Relaxed structures: Pbcn FeAl3Si2(001) on Fm-3m Cu(110)

3 cells of FeAl3Si2(001) on 12 of Cu(110), with [010] along [1-1-1]; the film is strained by +2.8% and −3.0% in the plane and +0.4% along its normal. The learned potential PET-MAD placed the film on the substrate, for up to three pairs of terminations. DFT then relaxed up to 6 Å on each side of the interface, with the rest of the substrate held and the rest of the film rigid, and the same atoms of each slab alone.

The strained slab of Pbcn FeAl3Si2(001) alone (54 Al, 18 Fe and 36 Si atoms), relaxed in r2SCAN+rVV10:
108
Lattice="5.0479 3.5694 0 -10.0957 14.2775 0 0 0 25.92" pbc="T T F"
Al -2.28 3.717 6.518
Al 0.863 4.624 6.519
Al -5.646 8.477 6.518
Al -2.502 9.383 6.519
Al -9.011 13.236 6.518
Al -5.868 14.142 6.518
Si 1.583 1.512 6.823
Si 3.437 4.243 6.823
Si -1.782 6.271 6.823
Si 0.072 9.002 6.823
Si -5.147 11.03 6.823
Si -3.294 13.762 6.822
Fe -0.359 2.587 7.606
Fe 0.439 6.812 7.607
Fe -3.725 7.347 7.606
Fe -2.927 11.571 7.607
Fe -7.09 12.106 7.606
Fe -6.292 16.33 7.607
Si -0.684 4.772 8.491
Si 2.391 5.777 8.49
Si -4.05 9.532 8.491
Si -0.975 10.537 8.49
Si -7.415 14.291 8.491
Si -4.34 15.296 8.49
Al 0.098 0.332 8.645
Al 1.831 3.236 8.648
Al -3.268 5.091 8.645
Al -1.535 7.996 8.648
Al -6.633 9.85 8.645
Al -4.9 12.755 8.648
Al -0.454 2.545 9.918
Al 0.366 6.737 9.921
Al -3.82 7.304 9.918
Al -3 11.496 9.921
Al -7.185 12.063 9.918
Al -6.365 16.255 9.921
Al -0.974 4.767 11.171
Al 2.291 5.493 11.163
Al -4.339 9.526 11.171
Al -1.074 10.252 11.163
Al -7.704 14.285 11.171
Al -4.439 15.011 11.163
Si -0.193 0.344 11.361
Si 1.741 2.944 11.378
Si -3.558 5.104 11.361
Si -1.624 7.703 11.378
Si -6.923 9.863 11.361
Si -4.989 12.462 11.378
Fe -0.507 2.521 12.262
Fe 0.333 6.683 12.262
Fe -3.872 7.281 12.262
Fe -3.032 11.442 12.262
Fe -7.237 12.04 12.262
Fe -6.398 16.201 12.262
Si -2.469 3.539 13.15
Si -5.835 8.299 13.15
Si -9.2 13.058 13.15
Si 0.653 4.51 13.158
Si -2.713 9.269 13.158
Si -6.078 14.028 13.158
Al 1.446 1.294 13.346
Al 3.22 4.19 13.339
Al -1.92 6.053 13.346
Al -0.145 8.949 13.339
Al -5.285 10.812 13.346
Al -3.511 13.708 13.339
Al -0.468 2.588 14.604
Al 0.384 6.708 14.607
Al -3.833 7.347 14.604
Al -2.981 11.467 14.607
Al -7.199 12.106 14.604
Al -6.346 16.226 14.607
Al -2.376 3.881 15.866
Al 1.001 4.482 15.871
Al -5.741 8.641 15.866
Al -2.364 9.242 15.871
Al -9.106 13.4 15.866
Al -5.729 14.001 15.871
Si 1.565 1.663 16.074
Si 3.579 4.18 16.076
Si -1.8 6.422 16.074
Si 0.214 8.939 16.076
Si -5.165 11.181 16.074
Si -3.152 13.698 16.076
Fe -0.375 2.659 16.939
Fe 0.504 6.771 16.94
Fe -3.74 7.418 16.939
Fe -2.861 11.53 16.94
Fe -7.105 12.177 16.939
Fe -6.226 16.289 16.94
Si -0.743 4.865 17.699
Si 2.462 5.694 17.724
Si -4.108 9.624 17.699
Si -0.903 10.453 17.724
Si -7.473 14.384 17.699
Si -4.268 15.212 17.724
Al 0.059 0.445 18.145
Al 1.926 3.163 18.146
Al -3.307 5.204 18.145
Al -1.439 7.922 18.146
Al -6.672 9.963 18.145
Al -4.805 12.681 18.146
Al -0.711 2.955 19.392
Al 0.64 6.345 19.388
Al -4.077 7.714 19.392
Al -2.726 11.104 19.388
Al -7.442 12.473 19.392
Al -6.091 15.863 19.388
